Relaxed crystal structures

PaCl4 (I41/amd), relaxed in r2SCAN+rVV10:
{"group": "I4_1/amd", "origin": 2, "cell": {"a": 8.384, "c": 7.481}, "sites": [["Pa", "4a", 0, 0.75, 0.125], ["Cl", "16h", 0, 0.0619, 0.2009]]}

NpCl4 (I41/amd), relaxed in r2SCAN+rVV10:
{"group": "I4_1/amd", "origin": 2, "cell": {"a": 8.283, "c": 7.454}, "sites": [["Np", "4a", 0, 0.75, 0.125], ["Cl", "16h", 0, 0.0622, 0.1974]]}

Pd4S (I41/amd), relaxed in r2SCAN+rVV10:
{"group": "I4_1/amd", "origin": 2, "cell": {"a": 7.241, "c": 5.915}, "sites": [["S", "4a", 0, 0.75, 0.125], ["Pd", "16h", 0, 0.052, 0.2235]]}

MoF4 (Fddd), relaxed in r2SCAN+rVV10:
{"group": "Fddd", "origin": 2, "cell": {"a": 6.136, "b": 7.716, "c": 9.554}, "sites": [["Mo", "8a", 0.125, 0.125, 0.125], ["F", "32h", 0.1011, 0.3393, 0.9982]]}

MoF4 (Fddd), no spin, relaxed in r2SCAN+rVV10:
{"group": "Fddd", "origin": 2, "cell": {"a": 5.914, "b": 8.231, "c": 9.34}, "sites": [["Mo", "8a", 0.125, 0.125, 0.125], ["F", "32h", 0.0879, 0.3183, 0.9919]]}

TiF4 (I41/amd), no spin, relaxed in r2SCAN+rVV10:
{"group": "I4_1/amd", "origin": 2, "cell": {"a": 6.049, "c": 5.558}, "sites": [["Ti", "4a", 0, 0.75, 0.125], ["F", "16h", 0, 0.0526, 0.1969]]}

GeF4 (I41/amd), relaxed in r2SCAN+rVV10:
{"group": "I4_1/amd", "origin": 2, "cell": {"a": 7.211, "c": 5.847}, "sites": [["Ge", "4a", 0, 0.75, 0.125], ["F", "16h", 0, -0.0493, 0.2746]]}

TeF4 (I41/amd), relaxed in r2SCAN+rVV10:
{"group": "I4_1/amd", "origin": 2, "cell": {"a": 6.734, "c": 5.777}, "sites": [["Te", "4a", 0, 0.75, 0.125], ["F", "16h", 0, 0.0605, 0.197]]}

CrF4 (C2/c), relaxed in r2SCAN+rVV10:
{"group": "C2/c", "cell": {"a": 5.42, "b": 10.897, "c": 4.94, "beta": 123.04}, "sites": [["Cr", "4e", 0, 0.1724, 0.25], ["F", "8f", 0.233, 0.0747, 0.2276], ["F", "8f", 0.2498, 0.3084, 0.2932]]}
